Relaxed structures from a DFT study of Ru on Cu's site at the 1/2⟨110⟩ edge dislocation in Cu (Fm-3m)

They can include metastable forms and reference structures, such as a clean host or a free molecule. Learned potentials proposed many of the starting structures, and made any amorphous part.

The defect in the perfect supercell (Cu287Ru), relaxed in PBEsol with the first 48 atoms held:
288
Lattice="20.1574 0 0 10.0787 18.5157 0 0 0 8.7284" pbc="T T T"
Cu 5.039 6.172 0
Cu 7.559 6.172 0
Cu 10.079 6.172 0
Cu 12.598 6.172 0
Cu 8.819 2.057 0.727
Cu 16.378 8.229 0.727
Cu 18.898 8.229 0.727
Cu 21.417 8.229 0.727
Cu 18.898 14.401 0.727
Cu 7.559 4.115 1.455
Cu 10.079 4.115 1.455
Cu 17.638 10.287 1.455
Cu 20.157 10.287 1.455
Cu 8.819 0 2.182
Cu 6.299 6.172 2.182
Cu 8.819 6.172 2.182
Cu 11.339 6.172 2.182
Cu 18.898 12.344 2.182
Cu 15.118 8.229 2.91
Cu 17.638 8.229 2.91
Cu 20.157 8.229 2.91
Cu 22.677 8.229 2.91
Cu 8.819 4.115 3.637
Cu 18.898 10.287 3.637
Cu 5.039 6.172 4.364
Cu 7.559 6.172 4.364
Cu 10.079 6.172 4.364
Cu 12.598 6.172 4.364
Cu 8.819 2.057 5.092
Cu 16.378 8.229 5.092
Cu 18.898 8.229 5.092
Cu 21.417 8.229 5.092
Cu 18.898 14.401 5.092
Cu 7.559 4.115 5.819
Cu 10.079 4.115 5.819
Cu 17.638 10.287 5.819
Cu 20.157 10.287 5.819
Cu 8.819 0 6.546
Cu 6.299 6.172 6.546
Cu 8.819 6.172 6.546
Cu 11.339 6.172 6.546
Cu 18.898 12.344 6.546
Cu 15.118 8.229 7.274
Cu 17.638 8.229 7.274
Cu 20.157 8.229 7.274
Cu 22.677 8.229 7.274
Cu 8.819 4.115 8.001
Cu 18.898 10.287 8.001
Cu 0.015 0.023 0.007
Cu 2.528 0.004 0.002
Cu 5.044 0.002 0.002
Cu 7.56 0.001 0
Cu 10.078 0.001 0
Cu 12.595 0 0.002
Cu 15.11 0.003 0.003
Cu 17.625 0.023 0.007
Cu 15.118 6.172 -0.001
Cu 17.637 6.175 -0.001
Cu 20.158 6.174 -0.001
Cu 7.559 12.337 0.003
Cu 10.081 12.335 0.004
Cu 12.6 12.344 0
Cu 15.121 12.344 0
Cu 17.64 12.344 -0.001
Cu 20.159 12.343 -0.001
Cu 22.677 12.343 -0.001
Cu 1.267 2.067 0.73
Cu 3.783 2.059 0.729
Cu 6.301 2.058 0.729
Cu 11.337 2.058 0.727
Cu 13.853 2.059 0.729
Cu 16.371 2.066 0.73
Cu 18.897 2.068 0.726
Cu 6.298 8.228 0.728
Cu 8.819 8.227 0.73
Cu 11.339 8.229 0.729
Cu 13.859 8.228 0.728
Cu 23.936 8.228 0.728
Cu 8.821 14.381 0.743
Cu 11.343 14.402 0.729
Cu 13.861 14.402 0.726
Cu 16.38 14.402 0.726
Cu 21.418 14.401 0.727
Cu 23.938 14.401 0.725
Cu 26.456 14.4 0.73
Cu 2.523 4.121 1.456
Cu 5.04 4.115 1.455
Cu 12.597 4.114 1.456
Cu 15.114 4.119 1.456
Cu 17.637 4.119 1.454
Cu 20.158 4.119 1.454
Cu 7.559 10.284 1.458
Cu 10.08 10.283 1.458
Cu 12.601 10.286 1.455
Cu 15.119 10.288 1.455
Cu 22.677 10.287 1.455
Cu 25.196 10.286 1.455
Cu 10.096 16.46 1.476
Cu 12.61 16.46 1.454
Cu 15.124 16.459 1.457
Cu 17.639 16.459 1.455
Cu 20.156 16.458 1.455
Cu 22.673 16.458 1.457
Cu 25.187 16.458 1.454
Cu 27.704 16.459 1.477
Cu 1.267 0.006 2.185
Cu 3.784 0.003 2.185
Cu 6.301 0.002 2.183
Cu 11.336 0.001 2.183
Cu 13.854 0 2.185
Cu 16.37 0.004 2.185
Cu 18.897 0.004 2.178
Cu 3.781 6.175 2.183
Cu 13.857 6.174 2.183
Cu 16.378 6.173 2.183
Cu 18.898 6.175 2.18
Cu 21.418 6.173 2.182
Cu 8.82 12.336 2.19
Cu 11.34 12.344 2.182
Cu 13.86 12.345 2.181
Cu 16.38 12.344 2.181
Cu 21.417 12.343 2.181
Cu 23.937 12.344 2.181
Cu 26.457 12.343 2.183
Cu 2.523 2.06 2.911
Cu 5.042 2.06 2.912
Cu 7.56 2.058 2.91
Cu 10.078 2.058 2.91
Cu 12.596 2.058 2.912
Cu 15.114 2.058 2.911
Cu 17.636 2.059 2.905
Cu 20.158 2.059 2.905
Cu 5.04 8.23 2.911
Cu 7.559 8.228 2.911
Cu 10.079 8.227 2.911
Cu 12.598 8.231 2.911
Cu 10.082 14.398 2.917
Cu 12.602 14.403 2.907
Cu 15.121 14.401 2.908
Cu 17.639 14.401 2.909
Cu 20.157 14.401 2.909
Cu 22.676 14.4 2.908
Cu 25.195 14.4 2.908
Cu 27.716 14.398 2.918
Cu 3.78 4.115 3.638
Cu 6.3 4.116 3.638
Cu 11.338 4.116 3.637
Cu 13.857 4.114 3.638
Cu 16.378 4.113 3.636
Cu 18.897 4.12 3.633
Cu 21.416 4.114 3.635
Cu 6.301 10.287 3.639
Cu 8.819 10.281 3.641
Cu 11.339 10.288 3.638
Cu 13.86 10.287 3.636
Cu 16.379 10.285 3.637
Cu 21.417 10.285 3.636
Cu 23.937 10.286 3.636
Cu 11.351 16.459 3.637
Cu 13.865 16.459 3.636
Cu 16.381 16.458 3.637
Cu 18.898 16.458 3.637
Cu 21.414 16.459 3.636
Cu 23.931 16.457 3.638
Cu 26.445 16.458 3.637
Cu 28.977 16.458 3.637
Cu 0.001 0.003 4.356
Cu 2.521 0.001 4.367
Cu 5.041 0.001 4.366
Cu 7.559 0.001 4.365
Cu 10.078 0 4.364
Cu 12.595 0 4.366
Cu 15.115 -0.002 4.367
Cu 17.635 0.002 4.357
Cu 15.118 6.17 4.363
Cu 17.637 6.173 4.363
Cu 20.158 6.173 4.363
Cu 22.676 6.17 4.363
Cu 7.559 12.342 4.369
Cu 10.081 12.342 4.369
Cu 12.602 12.342 4.363
Cu 15.121 12.343 4.362
Cu 17.639 12.344 4.364
Cu 20.157 12.343 4.363
Cu 22.675 12.341 4.362
Cu 25.194 12.341 4.363
Cu 1.26 2.057 5.091
Cu 3.78 2.057 5.093
Cu 6.3 2.058 5.093
Cu 11.336 2.057 5.093
Cu 13.856 2.055 5.093
Cu 16.377 2.057 5.092
Cu 18.897 2.065 5.084
Cu 6.298 8.228 5.092
Cu 8.819 8.226 5.094
Cu 11.339 8.229 5.091
Cu 13.86 8.227 5.091
Cu 23.935 8.226 5.091
Cu 8.82 14.397 5.096
Cu 11.346 14.397 5.089
Cu 13.863 14.4 5.089
Cu 16.38 14.4 5.091
Cu 21.416 14.4 5.09
Cu 23.933 14.398 5.089
Cu 26.45 14.395 5.089
Cu 2.52 4.115 5.819
Cu 5.039 4.114 5.819
Cu 12.598 4.113 5.819
Cu 15.116 4.115 5.819
Cu 17.636 4.118 5.816
Cu 20.157 4.117 5.816
Cu 7.558 10.282 5.82
Cu 10.08 10.283 5.82
Cu 12.603 10.282 5.818
Cu 15.12 10.287 5.818
Cu 22.676 10.286 5.819
Cu 25.193 10.28 5.818
Cu 10.091 16.458 5.797
Cu 12.609 16.458 5.82
Cu 15.123 16.459 5.817
Cu 17.639 16.459 5.819
Cu 20.156 16.458 5.819
Cu 22.672 16.457 5.817
Cu 25.186 16.456 5.82
Cu 27.7 16.456 5.798
Cu 1.26 0.001 6.544
Cu 3.779 0 6.549
Cu 6.299 0 6.547
Cu 11.337 -0.001 6.548
Cu 13.856 -0.001 6.548
Cu 16.374 -0.001 6.545
Cu 18.896 0.019 6.531
Cu 3.78 6.173 6.546
Cu 13.857 6.173 6.546
Cu 16.377 6.173 6.545
Cu 18.898 6.174 6.544
Cu 21.418 6.173 6.546
Cu 8.819 12.333 6.548
Cu 11.346 12.335 6.544
Cu 13.863 12.342 6.545
Cu 16.38 12.344 6.546
Cu 21.416 12.343 6.545
Cu 23.933 12.342 6.545
Cu 26.45 12.333 6.544
Cu 2.519 2.058 7.275
Cu 5.04 2.058 7.274
Cu 7.558 2.058 7.274
Cu 10.077 2.058 7.274
Cu 12.596 2.057 7.274
Cu 15.117 2.057 7.274
Cu 17.636 2.066 7.27
Cu 20.157 2.064 7.271
Cu 5.039 8.229 7.275
Cu 7.559 8.227 7.274
Cu 10.079 8.226 7.274
Cu 12.598 8.229 7.275
Cu 10.092 14.377 7.267
Cu 12.607 14.398 7.271
Cu 15.122 14.401 7.272
Cu 17.639 14.401 7.273
Cu 20.157 14.401 7.273
Cu 22.673 14.399 7.272
Cu 25.189 14.397 7.273
Cu 27.701 14.378 7.267
Cu 3.779 4.115 8.001
Cu 6.299 4.116 8.001
Cu 11.338 4.115 8.001
Cu 13.857 4.114 8.002
Cu 16.377 4.116 8
Cu 18.897 4.122 7.999
Cu 21.417 4.117 8
Cu 6.3 10.284 8.003
Cu 8.819 10.279 8.003
Cu 11.339 10.285 8.002
Cu 13.859 10.287 8.001
Cu 16.379 10.286 8.001
Cu 21.417 10.285 8.001
Cu 23.937 10.286 8.001
Cu 11.368 16.458 8.001
Cu 13.873 16.459 8.001
Cu 16.384 16.459 8.001
Cu 18.898 16.459 8.001
Cu 21.412 16.458 8.002
Cu 23.923 16.458 8.001
Cu 26.428 16.458 8.002
Ru 28.976 16.459 8.001
Cu 22.677 6.172 8.728
Cu 25.198 12.343 8.727
